Relaxed surfaces of Sr2AlTaO6 (Fm-3m)

Miller indices refer to the conventional cell with roughly a = 7.8 Å. A slab's termination, or an adsorbate's site, needn't be the most stable one. Unless it was free, the lattice is the bulk crystal's, which may come from another functional.

A (311) slab (10 Al, 60 O, 20 Sr and 10 Ta atoms), relaxed in r2SCAN+rVV10:
100
Lattice="9.5123 0 0 3.1708 10.5163 0 0 0 27.1088" pbc="T T F"
O 2.258 5.088 6.683
Ta 3.572 4.937 7.897
O 4.928 6.32 8.068
O 9.018 3.076 8.305
O 4.178 3.248 8.311
Sr 9.741 5.668 8.271
Sr 8.014 0.333 8.426
O 10.55 8.295 8.386
O 3.333 0.695 8.451
Al 4.767 1.482 9.007
Al 6.388 6.56 9.108
O 7.827 7.591 9.11
O 6.447 2.238 9.197
Sr 1.623 2.074 9.267
O 7.094 5.004 9.398
O 2.502 5.22 9.397
O 8.823 10.336 9.402
O 3.781 10.19 9.471
Sr 3.132 7.827 9.633
Ta 7.976 3.278 9.866
Ta 9.439 8.583 9.921
Sr 6.275 9.685 10.298
O 8.705 1.617 10.642
O 9.539 4.34 10.637
O 5.582 7.065 10.59
O 4.207 1.79 10.719
O 10.236 6.848 10.652
Sr 4.818 4.255 10.85
O 11.018 9.526 10.784
Al 11.094 5.259 11.25
Al 3.174 10.505 11.183
O 1.628 0.945 11.663
O 2.406 3.626 11.683
O 3.168 6.219 11.743
O 8.503 8.757 11.713
Sr 6.373 0.922 11.774
O 7.047 3.511 11.752
Sr 7.97 6.164 11.839
O 3.933 8.892 11.859
Ta 3.16 1.922 12.381
Ta 4.741 7.218 12.462
O 8.834 0.316 12.939
Sr 9.482 2.879 12.854
O 5.595 5.494 12.95
Sr 11.038 8.102 12.936
O 3.966 0.247 13.03
O 10.414 5.458 12.991
O 4.722 2.956 13.107
O 6.298 8.165 13.163
Al 6.342 3.824 13.554
Al 7.927 9.082 13.554
O 9.555 9.999 13.946
O 7.961 4.692 14.002
O 2.269 2.19 14.118
O 8.718 7.401 14.078
O 7.088 2.154 14.159
O 3.849 7.332 14.17
Sr 4.816 10.063 14.172
Sr 3.201 4.77 14.255
Ta 7.942 0.43 14.647
Ta 9.523 5.726 14.727
Sr 4.713 1.484 15.27
Sr 6.31 6.726 15.334
O 11.921 9.273 15.25
O 9.516 1.43 15.366
O 10.277 4.022 15.426
O 5.636 4.137 15.357
O 11.055 6.703 15.446
O 7.351 9.408 15.396
Al 1.589 2.389 15.859
Al 3.167 7.659 15.925
Sr 7.865 3.393 16.259
O 4.836 8.639 16.325
O 8.476 5.859 16.39
O 7.102 0.583 16.519
O 2.447 0.8 16.457
O 3.144 3.308 16.471
O 3.978 6.031 16.467
Sr 9.579 8.479 16.811
Ta 4.707 4.37 17.243
Ta 6.415 9.581 17.188
Sr 3.209 10.338 17.476
O 2.561 7.974 17.638
O 10.181 2.428 17.712
O 5.589 2.644 17.711
O 7.031 7.829 17.707
Sr 11.06 5.574 17.842
O 6.237 5.41 17.912
O 4.856 0.057 17.998
Al 6.295 1.088 18.001
Al 7.916 6.166 18.102
O 9.35 6.953 18.658
Sr 4.669 7.315 18.683
O 5.304 9.87 18.723
Sr 2.942 1.98 18.838
O 8.505 4.4 18.798
O 3.665 4.572 18.804
O 7.755 1.328 19.041
Ta 9.111 2.711 19.212
O 0.913 2.561 20.426

A (100) slab (3 Al, 18 O, 6 Sr and 3 Ta atoms), relaxed in r2SCAN+rVV10 with the first 10 atoms held:
30
Lattice="5.4919 0 0 0 5.4919 0 0 0 25.1435" pbc="T T F"
Sr 2.746 0 11.618
Sr 0 2.746 11.618
O 2.746 2.746 11.583
O 0 0 11.653
Al 0 0 13.56
O 1.348 1.348 13.56
O 4.144 1.348 13.56
Ta 2.746 2.746 13.56
O 1.348 4.144 13.56
O 4.144 4.144 13.56
O 0 0 7.683
O 2.746 2.746 7.715
Sr 2.746 0 7.854
Sr 0 2.746 7.854
Al 2.746 2.746 9.595
Ta 0 0 9.665
O 1.396 1.396 9.672
O 4.096 1.396 9.672
O 1.396 4.096 9.672
O 4.096 4.096 9.672
O 0 0 15.498
O 2.746 2.746 15.53
Sr 2.746 0 15.6
Sr 0 2.746 15.6
Al 2.746 2.746 17.344
Ta 0 0 17.377
O 1.392 1.392 17.46
O 4.1 1.392 17.46
O 1.392 4.1 17.46
O 4.1 4.1 17.46

A (210) slab (6 Al, 36 O, 12 Sr and 6 Ta atoms), relaxed in r2SCAN+rVV10:
60
Lattice="7.7668 0 0 -3.8834 8.6835 0 0 0 25.8516" pbc="T T F"
O -0.153 1.829 7.768
Sr -1.834 6.281 7.943
O 5.634 3.686 8.292
O 2.076 3.367 8.538
O 4.058 7.678 8.554
Ta 0.075 3.393 8.684
O -0.22 7.975 8.68
Al 3.908 3.584 8.895
Sr 5.77 0.57 8.99
O -0.052 5.278 9.26
Sr 1.91 0.787 9.416
O 3.854 5.096 9.725
O 4.038 2.301 10.084
Al -0.009 6.986 10.244
O 1.87 7.024 10.328
Ta 3.812 6.999 10.305
O -0.06 2.759 10.41
O -1.93 6.858 10.445
O -0.005 0.128 11.059
Sr -1.923 4.413 11.271
Sr 1.926 4.429 11.294
O -0.037 8.562 11.352
O 1.92 1.82 11.923
Ta 3.909 1.687 12.023
O 0.06 5.935 11.984
Al 0.002 1.708 12.08
O 5.869 1.739 12.116
O 3.781 6.208 12.195
O 3.878 3.565 12.769
Sr -1.954 7.787 12.916
Sr 1.954 7.844 12.936
O 0.006 3.382 13.082
O 0.102 0.738 13.657
O -1.985 5.207 13.735
Al 3.881 5.238 13.772
Ta -0.026 5.26 13.828
O 3.823 1.011 13.868
O 1.964 5.127 13.928
O 0.037 7.068 14.499
Sr 1.958 2.518 14.558
Sr 5.806 2.534 14.581
O 3.888 6.819 14.792
O 5.814 0.089 15.407
O 3.944 4.188 15.442
Ta -3.812 8.631 15.546
O -1.87 8.606 15.524
Al 0.009 8.645 15.607
O -0.155 4.646 15.768
O 0.03 1.851 16.126
Sr 1.974 6.159 16.435
O 3.936 1.669 16.591
Sr -1.887 6.377 16.862
Al -0.024 3.362 16.956
Ta 3.808 3.554 17.168
O 0.22 7.655 17.171
O 1.808 3.58 17.314
O 3.709 7.952 17.298
O 6.017 3.261 17.559
Sr 5.718 0.666 17.909
O 4.036 5.118 18.083

A (110) slab (4 Al, 24 O, 8 Sr and 4 Ta atoms), relaxed in r2SCAN+rVV10:
40
Lattice="5.4919 0 0 0 7.7668 0 0 0 26.4334" pbc="T T F"
O 4.443 0 8.022
O 1.288 3.883 8.068
Sr 0.135 2.022 8.929
Sr 0.135 5.744 8.929
O 2.821 1.956 9.147
O 2.821 5.811 9.147
Ta 3.038 0 9.223
Al 2.598 3.883 9.229
O 1.219 0 10.227
O 4.291 3.883 10.188
O 1.593 3.883 10.739
O 4.014 0 10.788
Al 0.096 0 11.813
O 0.014 1.908 11.839
Ta 5.451 3.883 11.826
O 0.014 5.859 11.839
Sr 2.737 1.945 11.886
Sr 2.737 5.822 11.886
O 1.554 0 13.007
O 3.911 3.883 13.052
O 4.327 0 13.382
O 1.192 3.883 13.427
Sr 0.009 1.938 14.548
Sr 0.009 5.829 14.548
Ta 2.786 0 14.608
O 2.732 1.976 14.595
Al 2.65 3.883 14.621
O 2.732 5.791 14.595
O 4.224 3.883 15.645
O 1.153 0 15.694
O 3.947 0 16.246
O 1.527 3.883 16.206
Al 0.148 0 17.204
Ta 5.2 3.883 17.211
O 5.417 1.927 17.287
O 5.417 5.839 17.287
Sr 2.611 1.861 17.504
Sr 2.611 5.906 17.504
O 1.458 0 18.365
O 3.795 3.883 18.411

A (111) slab (6 Al, 36 O, 12 Sr and 6 Ta atoms), relaxed in r2SCAN+rVV10:
60
Lattice="5.4919 0 0 0 9.5123 0 0 0 28.8524" pbc="T T F"
Al 0.152 0.092 8.294
O 1.782 0.466 8.421
O 4.456 1.218 8.626
Sr 0.015 3.486 8.702
O 2.446 3.143 8.819
O 1.345 5.733 8.768
O 5.265 8.049 8.776
O 4.111 5.505 8.926
Sr 2.766 7.665 8.935
Ta 2.775 1.655 9.837
Ta 5.489 6.298 9.91
Sr 2.746 4.771 10.942
O 1.262 2.155 11.002
O 4.073 2.484 11.031
O 2.894 9.453 10.953
O 0.152 4.692 11.052
O 1.36 7.265 11.077
O 4.075 7.09 11.152
Sr 5.459 9.452 11.252
Al 0.007 3.164 12.143
Al 2.745 7.929 12.153
O 1.417 3.845 13.238
O 1.432 8.815 13.239
Sr 2.744 1.6 13.258
O 5.382 1.621 13.271
O 4.204 4.052 13.252
Sr 0.001 6.321 13.273
O 2.634 6.391 13.306
O 4.114 8.662 13.291
Ta 0.003 0.001 14.408
Ta 2.749 4.757 14.408
O 1.383 0.852 15.524
O 2.864 3.122 15.509
Sr 0.004 3.192 15.542
O 0.116 7.892 15.544
O 4.065 0.698 15.577
O 1.293 5.462 15.563
O 4.081 5.668 15.578
Sr 2.753 7.913 15.557
Al 2.753 1.584 16.662
Al 5.491 6.349 16.673
Sr 0.038 0.062 17.563
O 4.138 2.248 17.739
O 1.422 2.423 17.663
O 5.345 4.822 17.764
O 1.425 7.03 17.784
O 4.236 7.358 17.814
O 2.604 0.06 17.862
Sr 2.752 4.742 17.873
Ta 0.008 3.215 18.905
Ta 2.722 7.858 18.979
Sr 2.731 1.848 19.88
O 1.387 4.008 19.889
O 0.233 1.465 20.039
O 4.152 3.78 20.047
O 3.051 6.37 19.996
Sr 5.482 6.027 20.113
O 1.042 8.296 20.189
O 3.716 9.047 20.394
Al 5.345 9.422 20.521

A (100) slab (5 Al, 30 O, 10 Sr and 5 Ta atoms), relaxed in r2SCAN+rVV10 with the first 20 atoms held:
50
Lattice="5.4919 0 0 0 5.4919 0 0 0 32.9103" pbc="T T F"
Al 0 0 13.56
O 1.348 1.348 13.56
O 4.144 1.348 13.56
Ta 2.746 2.746 13.56
O 1.348 4.144 13.56
O 4.144 4.144 13.56
O 0 0 15.467
Sr 2.746 0 15.502
Sr 0 2.746 15.502
O 2.746 2.746 15.537
Ta 0 0 17.444
O 1.398 1.398 17.444
O 4.094 1.398 17.444
Al 2.746 2.746 17.444
O 1.398 4.094 17.444
O 4.094 4.094 17.444
O 0 0 19.42
Sr 2.746 0 19.385
Sr 0 2.746 19.385
O 2.746 2.746 19.35
O 0 0 7.691
O 2.746 2.746 7.723
Sr 2.746 0 7.865
Sr 0 2.746 7.865
Al 2.746 2.746 9.602
Ta 0 0 9.671
O 1.395 1.395 9.681
O 4.097 1.395 9.681
O 1.395 4.097 9.681
O 4.097 4.097 9.681
Sr 2.746 0 11.643
Sr 0 2.746 11.643
O 2.746 2.746 11.581
O 0 0 11.661
Al 0 0 21.303
O 1.346 1.346 21.333
O 4.146 1.346 21.333
Ta 2.746 2.746 21.321
O 1.346 4.146 21.333
O 4.146 4.146 21.333
O 0 0 23.259
O 2.746 2.746 23.288
Sr 2.746 0 23.366
Sr 0 2.746 23.366
Ta 0 0 25.135
Al 2.746 2.746 25.105
O 1.393 1.393 25.22
O 4.099 1.393 25.22
O 1.393 4.099 25.22
O 4.099 4.099 25.22
